Relaxed structures from a DFT study of AlEt3 adsorbed on bare TiN(100)

They can include metastable forms and reference structures, such as a clean host or a free molecule. Learned potentials proposed many of the starting structures, and made any amorphous part.

A slab (AlC6H15N52Ti52), relaxed in r2SCAN+rVV10 with the first 52 atoms held:
126
Lattice="10.77 0 0 0 10.77 0 0 0 27" pbc="T T F"
N 0 0 5
Ti 2.071 0.414 5
N 4.142 0.828 5
Ti 6.213 1.243 5
N 8.285 1.657 5
Ti 10.356 2.071 5
N 1.657 2.485 5
Ti 3.728 2.9 5
N 5.799 3.314 5
Ti 7.87 3.728 5
N 9.941 4.142 5
Ti 1.243 4.557 5
N 3.314 4.971 5
Ti 5.385 5.385 5
N 7.456 5.799 5
Ti 9.527 6.213 5
N 0.828 6.628 5
Ti 2.9 7.042 5
N 4.971 7.456 5
Ti 7.042 7.87 5
N 9.113 8.285 5
Ti 0.414 8.699 5
N 2.485 9.113 5
Ti 4.557 9.527 5
N 6.628 9.941 5
Ti 8.699 10.356 5
Ti 0 0 7.112
N 2.071 0.414 7.112
Ti 4.142 0.828 7.112
N 6.213 1.243 7.112
Ti 8.285 1.657 7.112
N 10.356 2.071 7.112
Ti 1.657 2.485 7.112
N 3.728 2.9 7.112
Ti 5.799 3.314 7.112
N 7.87 3.728 7.112
Ti 9.941 4.142 7.112
N 1.243 4.557 7.112
Ti 3.314 4.971 7.112
N 5.385 5.385 7.112
Ti 7.456 5.799 7.112
N 9.527 6.213 7.112
Ti 0.828 6.628 7.112
N 2.9 7.042 7.112
Ti 4.971 7.456 7.112
N 7.042 7.87 7.112
Ti 9.113 8.285 7.112
N 0.414 8.699 7.112
Ti 2.485 9.113 7.112
N 4.557 9.527 7.112
Ti 6.628 9.941 7.112
N 8.699 10.356 7.112
Ti 2.07 0.393 9.226
N 4.141 0.829 9.233
Ti 6.215 1.249 9.214
N 8.285 1.655 9.234
Ti 10.355 2.064 9.221
N 1.656 2.486 9.236
Ti 3.731 2.9 9.214
N 5.797 3.316 9.234
Ti 7.864 3.729 9.213
N 9.941 4.141 9.234
Ti 1.241 4.577 9.225
N 3.31 4.975 9.238
Ti 5.379 5.38 9.214
N 7.458 5.8 9.235
Ti 9.542 6.223 9.231
N 0.828 6.629 9.247
Ti 2.877 7.055 9.243
N 4.968 7.455 9.236
Ti 7.051 7.869 9.218
N 9.12 8.286 9.241
N 2.485 9.111 9.245
Ti 4.54 9.526 9.221
N 6.626 9.941 9.232
Ti 8.71 10.352 9.218
N 0.005 10.765 9.244
Ti 0.429 8.688 9.292
Ti 10.754 0.053 11.241
Ti 4.146 0.85 11.22
Ti 8.273 1.653 11.223
Ti 1.662 2.494 11.221
Ti 5.798 3.317 11.227
Ti 9.929 4.117 11.22
Ti 3.322 4.971 11.231
Ti 7.458 5.79 11.222
Ti 4.99 7.445 11.221
Ti 9.047 8.284 11.24
Ti 6.617 9.949 11.216
N 2.075 0.428 11.349
Ti 0.819 6.559 11.305
Ti 2.561 9.136 11.302
N 6.213 1.249 11.375
N 10.35 2.07 11.388
N 3.731 2.901 11.378
N 7.863 3.725 11.375
N 1.245 4.537 11.362
N 5.386 5.381 11.377
N 9.505 6.201 11.363
N 2.916 7.037 11.363
N 7.036 7.867 11.371
N 4.581 9.539 11.355
N 8.69 10.364 11.358
N 0.41 8.7 11.498
H 0.348 5.738 13.31
Al 0.749 8.522 13.42
H 3.483 9.242 13.363
H 8.233 8.727 13.534
H 2.199 0.7 13.843
H 2.954 6.126 13.823
C 0.803 6.536 13.914
C 2.546 9.312 13.934
H 9.963 10.507 14.117
C 10.1 9.465 14.446
C 2.109 5.987 14.507
C 8.735 8.773 14.511
C 2.477 10.707 14.575
H 2.039 4.92 14.742
H 0.051 6.61 14.715
H 2.742 8.573 14.726
H 8.815 7.741 14.864
H 3.432 0.237 15.017
H 8.024 9.283 15.171
H 2.38 6.499 15.433
H 1.73 10.744 15.37
H 10.493 9.557 15.468

A slab (AlC6H15N52Ti52), relaxed in r2SCAN+rVV10 with the first 52 atoms held:
126
Lattice="10.77 0 0 0 10.77 0 0 0 27" pbc="T T F"
N 0 0 5
Ti 2.071 0.414 5
N 4.142 0.828 5
Ti 6.213 1.243 5
N 8.285 1.657 5
Ti 10.356 2.071 5
N 1.657 2.485 5
Ti 3.728 2.9 5
N 5.799 3.314 5
Ti 7.87 3.728 5
N 9.941 4.142 5
Ti 1.243 4.557 5
N 3.314 4.971 5
Ti 5.385 5.385 5
N 7.456 5.799 5
Ti 9.527 6.213 5
N 0.828 6.628 5
Ti 2.9 7.042 5
N 4.971 7.456 5
Ti 7.042 7.87 5
N 9.113 8.285 5
Ti 0.414 8.699 5
N 2.485 9.113 5
Ti 4.557 9.527 5
N 6.628 9.941 5
Ti 8.699 10.356 5
Ti 0 0 7.112
N 2.071 0.414 7.112
Ti 4.142 0.828 7.112
N 6.213 1.243 7.112
Ti 8.285 1.657 7.112
N 10.356 2.071 7.112
Ti 1.657 2.485 7.112
N 3.728 2.9 7.112
Ti 5.799 3.314 7.112
N 7.87 3.728 7.112
Ti 9.941 4.142 7.112
N 1.243 4.557 7.112
Ti 3.314 4.971 7.112
N 5.385 5.385 7.112
Ti 7.456 5.799 7.112
N 9.527 6.213 7.112
Ti 0.828 6.628 7.112
N 2.9 7.042 7.112
Ti 4.971 7.456 7.112
N 7.042 7.87 7.112
Ti 9.113 8.285 7.112
N 0.414 8.699 7.112
Ti 2.485 9.113 7.112
N 4.557 9.527 7.112
Ti 6.628 9.941 7.112
N 8.699 10.356 7.112
N 0 0 9.234
Ti 2.076 0.414 9.214
N 4.141 0.831 9.234
Ti 6.206 1.245 9.213
N 8.284 1.657 9.233
Ti 10.355 2.09 9.221
N 1.655 2.489 9.237
Ti 3.724 2.897 9.215
N 5.802 3.317 9.238
Ti 7.884 3.74 9.234
N 9.941 4.142 9.242
Ti 1.222 4.568 9.242
N 3.312 4.971 9.239
Ti 5.395 5.385 9.225
N 7.461 5.8 9.245
N 0.828 6.624 9.246
Ti 2.884 7.04 9.226
N 4.968 7.455 9.236
Ti 7.049 7.864 9.218
N 9.117 8.279 9.237
Ti 0.415 8.68 9.222
N 2.485 9.113 9.233
Ti 4.558 9.533 9.214
N 6.628 9.94 9.233
Ti 8.697 10.35 9.219
Ti 9.538 6.199 9.284
Ti 0.006 0.008 11.218
Ti 4.143 0.832 11.227
Ti 8.271 1.63 11.219
Ti 1.669 2.484 11.229
Ti 5.802 3.308 11.227
Ti 3.33 4.964 11.227
Ti 4.958 7.463 11.223
Ti 9.099 8.343 11.227
Ti 2.489 9.132 11.221
Ti 6.617 9.938 11.222
Ti 9.941 4.063 11.299
Ti 7.395 5.807 11.255
Ti 0.891 6.654 11.292
N 0.418 8.713 11.344
N 2.076 0.415 11.378
N 6.207 1.24 11.375
N 10.362 2.046 11.354
N 3.729 2.896 11.379
N 7.853 3.714 11.365
N 1.257 4.552 11.362
N 5.381 5.386 11.39
N 2.914 7.052 11.376
N 7.034 7.882 11.35
N 4.556 9.534 11.376
N 8.694 10.354 11.387
N 9.525 6.212 11.469
H 9.552 3.159 13.286
Al 9.72 5.97 13.395
H 1.542 6.981 13.447
H 7.114 6.314 13.742
H 1.349 3.751 13.822
C 9.941 3.995 13.881
H 10.727 9.018 13.851
C 0.607 6.933 14.033
H 7.988 7.767 14.078
C 8.042 6.678 14.222
C 0.507 3.553 14.494
C 0.327 8.327 14.615
H 0.515 2.486 14.738
H 9.177 4.029 14.673
H 0.914 6.264 14.85
H 1.218 8.786 15.057
H 0.724 4.09 15.42
H 10.337 8.283 15.398
C 7.945 6.359 15.723
H 7.829 5.287 15.899
H 7.097 6.855 16.206
H 8.846 6.669 16.261

A slab (AlC6H15N52Ti52), relaxed in r2SCAN+rVV10 with the first 52 atoms held:
126
Lattice="10.77 0 0 0 10.77 0 0 0 27" pbc="T T F"
N 0 0 5
Ti 2.071 0.414 5
N 4.142 0.828 5
Ti 6.213 1.243 5
N 8.285 1.657 5
Ti 10.356 2.071 5
N 1.657 2.485 5
Ti 3.728 2.9 5
N 5.799 3.314 5
Ti 7.87 3.728 5
N 9.941 4.142 5
Ti 1.243 4.557 5
N 3.314 4.971 5
Ti 5.385 5.385 5
N 7.456 5.799 5
Ti 9.527 6.213 5
N 0.828 6.628 5
Ti 2.9 7.042 5
N 4.971 7.456 5
Ti 7.042 7.87 5
N 9.113 8.285 5
Ti 0.414 8.699 5
N 2.485 9.113 5
Ti 4.557 9.527 5
N 6.628 9.941 5
Ti 8.699 10.356 5
Ti 0 0 7.112
N 2.071 0.414 7.112
Ti 4.142 0.828 7.112
N 6.213 1.243 7.112
Ti 8.285 1.657 7.112
N 10.356 2.071 7.112
Ti 1.657 2.485 7.112
N 3.728 2.9 7.112
Ti 5.799 3.314 7.112
N 7.87 3.728 7.112
Ti 9.941 4.142 7.112
N 1.243 4.557 7.112
Ti 3.314 4.971 7.112
N 5.385 5.385 7.112
Ti 7.456 5.799 7.112
N 9.527 6.213 7.112
Ti 0.828 6.628 7.112
N 2.9 7.042 7.112
Ti 4.971 7.456 7.112
N 7.042 7.87 7.112
Ti 9.113 8.285 7.112
N 0.414 8.699 7.112
Ti 2.485 9.113 7.112
N 4.557 9.527 7.112
Ti 6.628 9.941 7.112
N 8.699 10.356 7.112
Ti 2.056 0.413 9.227
N 4.14 0.828 9.236
Ti 6.22 1.236 9.218
N 8.288 1.651 9.237
Ti 10.357 2.053 9.221
N 1.656 2.485 9.233
Ti 3.729 2.905 9.214
N 5.799 3.313 9.233
Ti 7.869 3.722 9.219
N 9.942 4.143 9.234
Ti 1.248 4.556 9.214
N 3.313 4.973 9.234
Ti 5.378 5.388 9.213
N 7.455 5.799 9.233
Ti 9.526 6.232 9.221
N 0.827 6.631 9.237
Ti 2.896 7.04 9.215
N 4.973 7.459 9.238
Ti 7.056 7.883 9.235
N 9.113 8.284 9.242
Ti 0.394 8.71 9.242
N 2.484 9.113 9.24
Ti 4.567 9.528 9.225
N 6.632 9.943 9.245
N 10.769 10.767 9.247
Ti 8.709 10.341 9.284
Ti 4.129 0.835 11.224
Ti 8.271 1.716 11.226
Ti 1.66 2.504 11.221
Ti 5.789 3.31 11.222
Ti 9.947 4.15 11.217
Ti 3.315 4.974 11.227
Ti 7.442 5.773 11.219
Ti 0.842 6.626 11.229
Ti 4.973 7.45 11.227
Ti 2.5 9.106 11.228
Ti 0.061 0.027 11.29
N 10.359 2.085 11.344
Ti 9.114 8.205 11.3
Ti 6.567 9.949 11.258
N 2.085 0.425 11.378
N 6.205 1.255 11.35
N 3.728 2.907 11.376
N 7.866 3.727 11.386
N 1.248 4.557 11.377
N 5.379 5.383 11.375
N 9.534 6.188 11.353
N 2.901 7.039 11.378
N 7.026 7.857 11.366
N 0.429 8.694 11.363
N 4.552 9.528 11.389
N 8.697 10.355 11.469
H 8.755 7.292 13.287
Al 8.877 10.108 13.396
H 0.677 0.388 13.464
H 6.256 10.432 13.73
H 9.831 2.4 13.845
H 0.534 7.921 13.833
C 9.123 8.138 13.882
C 10.512 0.328 14.049
H 7.127 1.113 14.079
C 7.183 0.023 14.213
C 10.463 7.722 14.506
C 10.206 1.721 14.618
H 8.353 8.16 14.668
H 10.484 6.659 14.765
H 0.058 10.442 14.873
H 0.315 2.2 15.063
H 9.439 1.672 15.394
H 10.67 8.275 15.425
C 7.086 10.459 15.711
H 6.968 9.385 15.876
H 6.24 0.182 16.199
H 7.988 10.761 16.252

The free adsorbate (AlC6H15), relaxed in r2SCAN+rVV10:
22
AlC6H15
Al 0.296 0.237 -0.31
C -1.525 -1.285 1.304
C -1.113 -1.124 -0.174
H -2.317 -2.027 1.436
H -0.686 -1.606 1.928
H -1.897 -0.348 1.727
H -1.994 -0.846 -0.763
H -0.78 -2.092 -0.563
C -1.689 2.436 -0.576
C -0.198 2.137 -0.378
H -2.298 1.979 0.208
H -1.907 3.508 -0.569
H -2.056 2.04 -1.525
H 0.392 2.632 -1.161
H 0.155 2.605 0.551
C 2.47 -1.787 -0.147
C 2.187 -0.28 -0.207
H 1.978 -2.254 0.709
H 2.1 -2.3 -1.038
H 3.537 -2.011 -0.067
H 2.721 0.168 -1.056
H 2.625 0.217 0.669

A slab (AlC6H15N52Ti52), relaxed in rev-vdW-DF2 with the first 52 atoms held:
126
Lattice="10.7851 0 0 0 10.7851 0 0 0 27.0378" pbc="T T F"
N 0 0 5.007
Ti 2.074 0.415 5.007
N 4.148 0.829 5.007
Ti 6.222 1.245 5.007
N 8.297 1.659 5.007
Ti 10.37 2.074 5.007
N 1.659 2.489 5.007
Ti 3.733 2.904 5.007
N 5.807 3.319 5.007
Ti 7.881 3.733 5.007
N 9.955 4.148 5.007
Ti 1.245 4.563 5.007
N 3.319 4.978 5.007
Ti 5.393 5.393 5.007
N 7.466 5.807 5.007
Ti 9.54 6.222 5.007
N 0.829 6.637 5.007
Ti 2.904 7.052 5.007
N 4.978 7.466 5.007
Ti 7.052 7.881 5.007
N 9.126 8.297 5.007
Ti 0.415 8.711 5.007
N 2.489 9.126 5.007
Ti 4.563 9.54 5.007
N 6.637 9.955 5.007
Ti 8.711 10.37 5.007
Ti 0 0 7.122
N 2.074 0.415 7.122
Ti 4.148 0.829 7.122
N 6.222 1.245 7.122
Ti 8.297 1.659 7.122
N 10.37 2.074 7.122
Ti 1.659 2.489 7.122
N 3.733 2.904 7.122
Ti 5.807 3.319 7.122
N 7.881 3.733 7.122
Ti 9.955 4.148 7.122
N 1.245 4.563 7.122
Ti 3.319 4.978 7.122
N 5.393 5.393 7.122
Ti 7.466 5.807 7.122
N 9.54 6.222 7.122
Ti 0.829 6.637 7.122
N 2.904 7.052 7.122
Ti 4.978 7.466 7.122
N 7.052 7.881 7.122
Ti 9.126 8.297 7.122
N 0.415 8.711 7.122
Ti 2.489 9.126 7.122
N 4.563 9.54 7.122
Ti 6.637 9.955 7.122
N 8.711 10.37 7.122
Ti 2.075 0.397 9.233
N 4.15 0.828 9.249
Ti 6.228 1.241 9.223
N 8.296 1.657 9.249
Ti 10.366 2.072 9.226
N 1.659 2.486 9.248
Ti 3.735 2.909 9.226
N 5.807 3.32 9.247
Ti 7.882 3.728 9.224
N 9.956 4.147 9.248
Ti 1.244 4.573 9.227
N 3.315 4.983 9.25
Ti 5.385 5.405 9.235
N 7.468 5.807 9.249
Ti 9.549 6.222 9.232
Ti 7.035 7.88 9.236
Ti 0.434 8.709 9.24
Ti 4.55 9.523 9.249
Ti 8.715 10.373 9.225
N 0.001 10.783 9.246
N 0.832 6.641 9.254
Ti 2.906 7.069 9.292
N 4.975 7.466 9.258
N 9.125 8.296 9.251
N 2.49 9.128 9.252
N 6.634 9.953 9.253
Ti 4.161 0.851 11.237
Ti 8.295 1.657 11.243
Ti 1.655 2.478 11.235
Ti 5.816 3.322 11.237
Ti 9.958 4.135 11.239
Ti 3.319 4.917 11.238
Ti 7.486 5.798 11.238
Ti 9.114 8.301 11.237
Ti 6.637 9.965 11.243
Ti 10.772 10.782 11.244
Ti 0.769 6.62 11.263
Ti 5.039 7.458 11.3
Ti 2.479 9.203 11.312
N 2.07 0.436 11.374
N 6.228 1.246 11.391
N 10.366 2.074 11.392
N 3.736 2.904 11.4
N 7.882 3.727 11.391
N 1.241 4.552 11.37
N 5.4 5.38 11.37
N 9.536 6.214 11.402
N 7.063 7.882 11.394
N 0.401 8.71 11.362
N 4.575 9.556 11.386
N 8.711 10.372 11.393
N 2.896 7.05 11.477
Al 2.902 7.384 13.404
H 5.686 7.405 13.459
H 2.942 10.203 13.592
H 0.59 10.586 13.641
H 0.553 6.183 13.764
H 4.988 4.955 13.949
C 2.361 9.32 13.909
H 1.882 5.118 14.137
C 4.801 7.141 14.08
H 0.193 8.924 14.123
C 1.552 6.167 14.255
C 0.924 9.734 14.266
C 5.059 5.756 14.703
H 4.867 7.914 14.871
H 2.878 9.066 14.861
H 6.06 5.676 15.161
H 0.836 10.088 15.306
H 4.324 5.524 15.488
C 1.346 6.475 15.752
H 0.926 7.48 15.91
H 0.662 5.759 16.237
H 2.297 6.436 16.306

A slab (AlC6H15N52Ti52), relaxed in vdW-DF2 with the first 52 atoms held:
126
Lattice="11.0371 0 0 0 11.0371 0 0 0 27.6696" pbc="T T F"
N 0 0 5.124
Ti 2.122 0.424 5.124
N 4.245 0.849 5.124
Ti 6.367 1.274 5.124
N 8.491 1.698 5.124
Ti 10.613 2.122 5.124
N 1.698 2.547 5.124
Ti 3.821 2.972 5.124
N 5.943 3.396 5.124
Ti 8.065 3.821 5.124
N 10.188 4.245 5.124
Ti 1.274 4.67 5.124
N 3.396 5.094 5.124
Ti 5.519 5.519 5.124
N 7.641 5.943 5.124
Ti 9.763 6.367 5.124
N 0.849 6.792 5.124
Ti 2.972 7.217 5.124
N 5.094 7.641 5.124
Ti 7.217 8.065 5.124
N 9.339 8.491 5.124
Ti 0.424 8.915 5.124
N 2.547 9.339 5.124
Ti 4.67 9.763 5.124
N 6.792 10.188 5.124
Ti 8.915 10.613 5.124
Ti 0 0 7.288
N 2.122 0.424 7.288
Ti 4.245 0.849 7.288
N 6.367 1.274 7.288
Ti 8.491 1.698 7.288
N 10.613 2.122 7.288
Ti 1.698 2.547 7.288
N 3.821 2.972 7.288
Ti 5.943 3.396 7.288
N 8.065 3.821 7.288
Ti 10.188 4.245 7.288
N 1.274 4.67 7.288
Ti 3.396 5.094 7.288
N 5.519 5.519 7.288
Ti 7.641 5.943 7.288
N 9.763 6.367 7.288
Ti 0.849 6.792 7.288
N 2.972 7.217 7.288
Ti 5.094 7.641 7.288
N 7.217 8.065 7.288
Ti 9.339 8.491 7.288
N 0.424 8.915 7.288
Ti 2.547 9.339 7.288
N 4.67 9.763 7.288
Ti 6.792 10.188 7.288
N 8.915 10.613 7.288
Ti 6.374 1.271 9.437
Ti 10.607 2.12 9.441
Ti 3.822 2.978 9.443
Ti 8.066 3.814 9.438
Ti 1.274 4.682 9.445
Ti 9.773 6.368 9.447
Ti 8.919 10.617 9.44
Ti 2.124 0.402 9.453
N 4.247 0.849 9.476
N 8.49 1.696 9.473
N 1.698 2.544 9.475
N 5.943 3.399 9.473
N 10.189 4.244 9.473
N 3.393 5.1 9.479
Ti 5.509 5.534 9.456
N 7.644 5.943 9.475
N 0.852 6.796 9.48
Ti 2.976 7.237 9.532
N 5.091 7.64 9.483
Ti 7.195 8.064 9.453
N 9.338 8.49 9.477
Ti 0.45 8.911 9.463
N 2.549 9.34 9.482
Ti 4.653 9.742 9.472
N 6.789 10.186 9.479
N 0.001 11.034 9.471
Ti 4.263 0.88 11.506
Ti 8.487 1.697 11.512
Ti 1.69 2.528 11.504
Ti 5.956 3.405 11.505
Ti 10.194 4.224 11.507
Ti 3.39 5.023 11.51
Ti 7.673 5.929 11.505
Ti 0.775 6.774 11.528
Ti 9.319 8.5 11.505
Ti 6.789 10.204 11.51
Ti 11.016 11.034 11.51
N 2.117 0.442 11.634
N 6.374 1.277 11.645
N 10.608 2.121 11.646
N 8.068 3.815 11.645
N 1.269 4.657 11.624
N 5.528 5.505 11.624
Ti 5.173 7.627 11.567
N 7.228 8.066 11.647
N 0.406 8.914 11.616
Ti 2.542 9.423 11.588
N 4.684 9.783 11.639
N 8.913 10.615 11.647
N 3.823 2.975 11.655
N 9.762 6.359 11.656
N 2.964 7.217 11.803
Al 2.985 7.538 13.776
H 5.749 7.591 13.809
H 2.952 10.372 13.944
H 0.574 10.633 14.021
H 0.665 6.32 14.189
H 5.132 5.123 14.34
C 2.431 9.481 14.311
H 1.991 5.243 14.497
C 4.898 7.316 14.456
C 1.668 6.283 14.649
H 0.282 9.012 14.635
C 0.971 9.859 14.69
C 5.219 5.927 15.079
H 4.973 8.079 15.245
H 2.973 9.29 15.252
H 6.234 5.878 15.488
H 0.907 10.273 15.701
H 4.53 5.691 15.894
C 1.496 6.534 16.177
H 1.087 7.527 16.38
H 0.823 5.806 16.642
H 2.454 6.467 16.701
